Relaxed surfaces of Sc5SiTe4 (I4/m)

Miller indices refer to the conventional cell with roughly a = 9.2 Å, c = 5.8 Å. A slab's termination, or an adsorbate's site, needn't be the most stable one. Unless it was free, the lattice is the bulk crystal's, which may come from another functional.

A (001) slab with O added as an adsorbate (1 O, 15 Sc, 3 Si and 12 Te atoms), relaxed in RPBE with the first 20 atoms held:
31
Lattice="9.3594 0 0 0 9.3594 0 0 0 20.7268" pbc="T T F"
Te 6.537 0.913 5.978
Te 0.913 2.823 5.978
Te 8.446 6.537 5.978
Te 2.823 8.446 5.978
Si 4.68 4.68 6.218
Sc 3.827 2.166 6.332
Sc 7.193 3.827 6.332
Sc 2.166 5.533 6.332
Sc 5.533 7.193 6.332
Sc 0 0 6.541
Si 0 0 9.113
Sc 6.867 0.898 9.113
Te 3.841 1.788 9.113
Sc 0.898 2.492 9.113
Te 7.571 3.841 9.113
Sc 4.68 4.68 9.113
Te 1.788 5.519 9.113
Sc 8.461 6.867 9.113
Te 5.519 7.571 9.113
Sc 2.492 8.461 9.113
Sc 9.335 9.325 11.679
Sc 7.393 3.839 11.879
Si 4.958 4.841 11.938
Sc 5.708 7.381 11.881
Sc 3.846 2.399 11.958
Sc 2.342 5.448 11.951
Te 0.832 2.726 12.188
Te 2.863 8.432 12.204
Te 6.522 0.979 12.255
Te 8.578 6.529 12.25
O 3.595 4.176 12.947

A (001) slab with OH added as an adsorbate (1 H, 1 O, 15 Sc, 3 Si and 12 Te atoms), relaxed in RPBE with the first 20 atoms held:
32
Lattice="9.3594 0 0 0 9.3594 0 0 0 20.7268" pbc="T T F"
Te 6.537 0.913 5.978
Te 0.913 2.823 5.978
Te 8.446 6.537 5.978
Te 2.823 8.446 5.978
Si 4.68 4.68 6.218
Sc 3.827 2.166 6.332
Sc 7.193 3.827 6.332
Sc 2.166 5.533 6.332
Sc 5.533 7.193 6.332
Sc 0 0 6.541
Si 0 0 9.113
Sc 6.867 0.898 9.113
Te 3.841 1.788 9.113
Sc 0.898 2.492 9.113
Te 7.571 3.841 9.113
Sc 4.68 4.68 9.113
Te 1.788 5.519 9.113
Sc 8.461 6.867 9.113
Te 5.519 7.571 9.113
Sc 2.492 8.461 9.113
Sc 0.005 9.346 11.682
Sc 3.847 2.153 11.89
Sc 7.233 3.822 11.894
Sc 5.541 7.205 11.888
Si 4.718 4.671 11.979
Te 6.546 0.916 12.241
Te 0.905 2.779 12.172
Te 8.413 6.548 12.21
Te 2.848 8.509 12.175
Sc 2.16 5.536 12.459
O 2.069 5.559 14.327
H 2.509 5.408 15.171

A (001) slab with OH added as an adsorbate (1 H, 1 O, 15 Sc, 3 Si and 12 Te atoms), relaxed in RPBE with the first 20 atoms held:
32
Lattice="9.3594 0 0 0 9.3594 0 0 0 20.7268" pbc="T T F"
Te 6.537 0.913 5.978
Te 0.913 2.823 5.978
Te 8.446 6.537 5.978
Te 2.823 8.446 5.978
Si 4.68 4.68 6.218
Sc 3.827 2.166 6.332
Sc 7.193 3.827 6.332
Sc 2.166 5.533 6.332
Sc 5.533 7.193 6.332
Sc 0 0 6.541
Si 0 0 9.113
Sc 6.867 0.898 9.113
Te 3.841 1.788 9.113
Sc 0.898 2.492 9.113
Te 7.571 3.841 9.113
Sc 4.68 4.68 9.113
Te 1.788 5.519 9.113
Sc 8.461 6.867 9.113
Te 5.519 7.571 9.113
Sc 2.492 8.461 9.113
Sc 9.306 9.293 11.679
Si 4.987 4.873 11.773
Sc 7.344 3.837 11.882
Sc 5.638 7.378 11.886
Sc 3.813 2.51 12.141
Te 0.777 2.705 12.077
Sc 2.38 5.343 12.123
Te 2.801 8.36 12.225
Te 6.477 0.983 12.259
Te 8.506 6.525 12.258
O 3.063 3.922 13.645
H 3.829 4.315 14.104

A (001) slab (15 Sc, 3 Si and 12 Te atoms), relaxed in RPBE with the first 20 atoms held:
30
Lattice="9.3594 0 0 0 9.3594 0 0 0 20.7268" pbc="T T F"
Te 6.537 0.913 5.978
Te 0.913 2.823 5.978
Te 8.446 6.537 5.978
Te 2.823 8.446 5.978
Si 4.68 4.68 6.218
Sc 3.827 2.166 6.332
Sc 7.193 3.827 6.332
Sc 2.166 5.533 6.332
Sc 5.533 7.193 6.332
Sc 0 0 6.541
Si 0 0 9.113
Sc 6.867 0.898 9.113
Te 3.841 1.788 9.113
Sc 0.898 2.492 9.113
Te 7.571 3.841 9.113
Sc 4.68 4.68 9.113
Te 1.788 5.519 9.113
Sc 8.461 6.867 9.113
Te 5.519 7.571 9.113
Sc 2.492 8.461 9.113
Sc 9.357 0.002 11.686
Sc 3.831 2.165 11.892
Sc 7.197 3.828 11.892
Sc 2.169 5.527 11.897
Sc 5.529 7.195 11.892
Si 4.681 4.68 12.004
Te 6.539 0.913 12.247
Te 0.913 2.821 12.247
Te 8.443 6.54 12.242
Te 2.821 8.447 12.248
